Relaxed surfaces of RuSc17TaMo2O36 (P1)

Miller indices refer to the conventional cell with roughly a = 9.2 Å, b = 9.3 Å, c = 8.7 Å, alpha = 90.3°, beta = 89.6°, gamma = 119.5°. A slab's termination, or an adsorbate's site, needn't be the most stable one. Unless it was free, the lattice is the bulk crystal's, which may come from another functional.

A (001) slab (4 Mo, 72 O, 2 Ru, 34 Sc and 2 Ta atoms, net moment 8 μB), relaxed in r2SCAN with the first 55 atoms held:
114
Lattice="9.276 0 0 4.5492 8.0227 0 0 0 31.5063" pbc="T T F"
Sc 10.441 7.008 11.637
Sc 7.013 5.529 11.704
O 8.076 3.741 11.963
O 11.078 5.085 11.951
O 8.353 7.041 11.954
O 7.531 0.176 12.45
O 1.024 1.244 12.433
O 5.192 6.457 12.464
O 3.629 1.325 13.233
O 6.136 2.472 13.25
O 3.914 4.109 13.274
O 9.959 3.535 13.786
O 7.274 5.49 13.823
O 10.259 6.789 13.791
Sc 7.881 3.543 14.065
Sc 11.334 4.997 14.087
Sc 8.331 7.313 14.087
Mo 4.552 2.611 14.291
Sc 1.215 1.693 14.514
Sc 5.359 5.916 14.516
Sc 7.045 0.171 14.552
O 8.394 1.658 14.804
O 12.682 6.405 14.866
O 6.452 7.783 14.978
O 5.189 1.101 15.315
O 2.948 2.768 15.318
O 5.479 3.913 15.371
O 8.635 6.679 16.136
O 8.178 3.962 16.164
O 10.826 4.95 16.213
O 0.958 1.594 16.639
O 7.271 0.105 16.671
O 5.322 6.257 16.711
Sc 8.273 1.928 16.976
Sc 12.37 6.184 17.005
Ru 6.502 7.741 17.029
Mo 9.107 5.247 17.226
Sc 5.368 0.531 17.401
Sc 2.312 2.991 17.375
Sc 5.836 4.3 17.459
O 3.349 0.992 17.595
O 6.38 2.376 17.71
O 3.789 4.339 17.705
O 10.13 6.537 18.233
O 9.807 3.788 18.268
O 7.589 5.378 18.297
O 6.111 7.721 18.936
O 8.53 1.451 19.047
O 12.747 6.58 19.045
O 5.262 0.82 19.514
O 2.645 2.77 19.499
O 5.632 4.096 19.571
Sc 3.188 0.84 19.856
Sc 6.677 2.277 19.851
Sc 3.667 4.588 19.864
O 8.08 3.972 7.437
O 10.727 5 7.553
O 8.403 6.806 7.65
O 7.332 0.207 7.93
O 1.01 1.41 7.901
O 5.449 6.422 7.962
Ru 6.65 7.831 8.234
Mo 9.048 5.196 8.325
Sc 8.33 1.923 8.396
Sc 12.183 6.314 8.489
Sc 5.443 0.541 8.807
O 3.46 1.188 8.766
Sc 2.283 2.995 8.76
O 3.79 4.382 8.869
Sc 5.891 4.45 8.857
O 6.382 2.473 8.958
O 9.751 3.704 9.513
O 10.3 6.616 9.501
O 7.656 5.343 9.662
O 6.181 7.826 10.325
O 8.493 1.465 10.362
O 12.842 6.579 10.377
O 5.291 0.884 10.823
O 2.659 2.836 10.783
O 5.643 4.159 10.869
Sc 3.194 0.882 11.218
Sc 6.712 2.331 11.193
Sc 3.689 4.629 11.206
Ta 13.763 7.965 11.452
Sc 10.02 3.287 11.62
Ta 13.662 7.924 20.1
Sc 10.028 3.219 20.336
Sc 6.977 5.43 20.425
Sc 10.354 6.972 20.357
O 8.049 3.649 20.639
O 11.037 5.06 20.613
O 8.273 6.978 20.613
O 7.485 0.076 21.118
O 0.937 1.226 21.085
O 5.195 6.417 21.096
O 3.508 1.262 21.912
O 6.156 2.319 21.95
O 3.903 4.148 21.957
O 9.945 3.533 22.51
O 7.265 5.37 22.533
O 10.153 6.749 22.501
Sc 7.804 3.376 22.682
Sc 11.403 4.972 22.659
Sc 8.183 7.358 22.683
Sc 7.036 0.182 23.145
Sc 1.224 1.551 23.105
Sc 5.252 5.905 23.101
Mo 4.524 2.547 23.215
O 8.466 1.574 23.525
O 12.606 6.46 23.53
O 6.292 7.65 23.526
O 5.122 1.002 23.98
O 2.882 2.748 23.968
O 5.493 3.849 24.009

A (001) slab (4 Mo, 72 O, 2 Ru, 34 Sc and 2 Ta atoms, net moment 7.9 μB), relaxed in r2SCAN with the first 51 atoms held:
114
Lattice="9.276 0 0 4.5492 8.0227 0 0 0 31.5017" pbc="T T F"
O 3.394 1.048 11.812
O 6.425 2.432 11.927
O 3.833 4.395 11.922
O 10.175 6.594 12.449
O 9.852 3.844 12.485
O 7.634 5.434 12.514
O 6.155 7.777 13.153
O 8.574 1.508 13.263
O 12.791 6.636 13.261
O 5.307 0.877 13.731
O 2.69 2.826 13.716
O 5.677 4.152 13.787
Sc 3.232 0.897 14.073
Sc 6.721 2.333 14.067
Sc 3.711 4.645 14.08
Ta 13.707 7.981 14.341
Sc 10.048 3.255 14.523
Sc 10.441 7.008 14.539
Sc 7.013 5.529 14.606
O 8.076 3.741 14.865
O 11.078 5.085 14.854
O 8.353 7.041 14.856
O 1.024 1.244 15.335
O 7.531 0.176 15.352
O 5.192 6.457 15.366
O 3.629 1.325 16.136
O 6.136 2.472 16.153
O 3.914 4.109 16.176
O 9.959 3.535 16.688
O 7.274 5.49 16.725
O 10.259 6.789 16.693
Sc 7.881 3.543 16.968
Sc 11.334 4.997 16.989
Sc 8.331 7.313 16.99
Mo 4.552 2.611 17.193
Sc 1.215 1.693 17.417
Sc 5.359 5.916 17.418
Sc 7.045 0.171 17.454
O 8.394 1.658 17.706
O 12.682 6.405 17.768
O 6.452 7.783 17.881
O 5.189 1.101 18.217
O 2.948 2.768 18.22
O 5.479 3.913 18.273
O 8.635 6.679 19.038
O 8.178 3.962 19.066
O 10.826 4.95 19.115
O 0.958 1.594 19.541
O 7.271 0.105 19.574
O 5.322 6.257 19.613
Ru 6.502 7.741 19.931
O 3.568 1.353 7.471
O 6.203 2.504 7.489
O 3.975 4.208 7.491
O 9.916 3.629 7.972
O 7.363 5.634 7.997
O 10.35 6.751 7.991
Mo 4.567 2.663 8.227
Sc 7.897 3.682 8.395
Sc 11.356 4.991 8.448
Sc 8.477 7.362 8.442
Sc 7.013 0.196 8.842
Sc 1.29 1.858 8.828
O 8.424 1.662 8.945
Sc 5.5 5.87 8.858
O 12.803 6.467 9.037
O 6.478 7.884 9.2
O 5.183 1.037 9.482
O 2.95 2.923 9.499
O 5.621 3.967 9.56
O 8.271 3.983 10.392
O 8.632 6.704 10.383
O 10.903 5.057 10.454
O 0.995 1.7 10.848
O 7.306 0.148 10.882
O 5.396 6.289 10.937
Sc 8.307 1.975 11.195
Sc 12.476 6.245 11.22
Ru 6.549 7.812 11.245
Mo 9.163 5.31 11.528
Sc 5.396 0.625 11.582
Sc 2.397 3.051 11.568
Sc 5.864 4.323 11.651
Sc 8.286 1.903 19.905
Sc 12.394 6.212 19.927
Mo 9.122 5.239 20.1
Sc 2.351 2.971 20.333
Sc 5.371 0.561 20.352
Sc 5.834 4.287 20.415
O 3.351 0.998 20.521
O 6.406 2.372 20.622
O 3.789 4.379 20.636
O 10.076 6.564 21.142
O 9.852 3.797 21.175
O 7.591 5.321 21.206
O 6.113 7.666 21.784
O 8.568 1.461 21.924
O 12.659 6.655 21.929
O 2.732 2.788 22.442
O 5.237 0.876 22.463
O 5.623 4.01 22.527
Sc 3.093 0.765 22.722
Sc 6.815 2.215 22.744
Sc 3.673 4.756 22.753
Sc 10.03 3.228 23.166
Sc 10.39 6.942 23.172
Ta 13.661 7.925 23.173
Sc 7.029 5.417 23.257
O 8.347 6.956 23.545
O 8.052 3.696 23.621
O 11.009 5.016 23.57
O 1.138 1.174 23.853
O 5.07 6.254 23.868
O 7.43 0.246 23.977
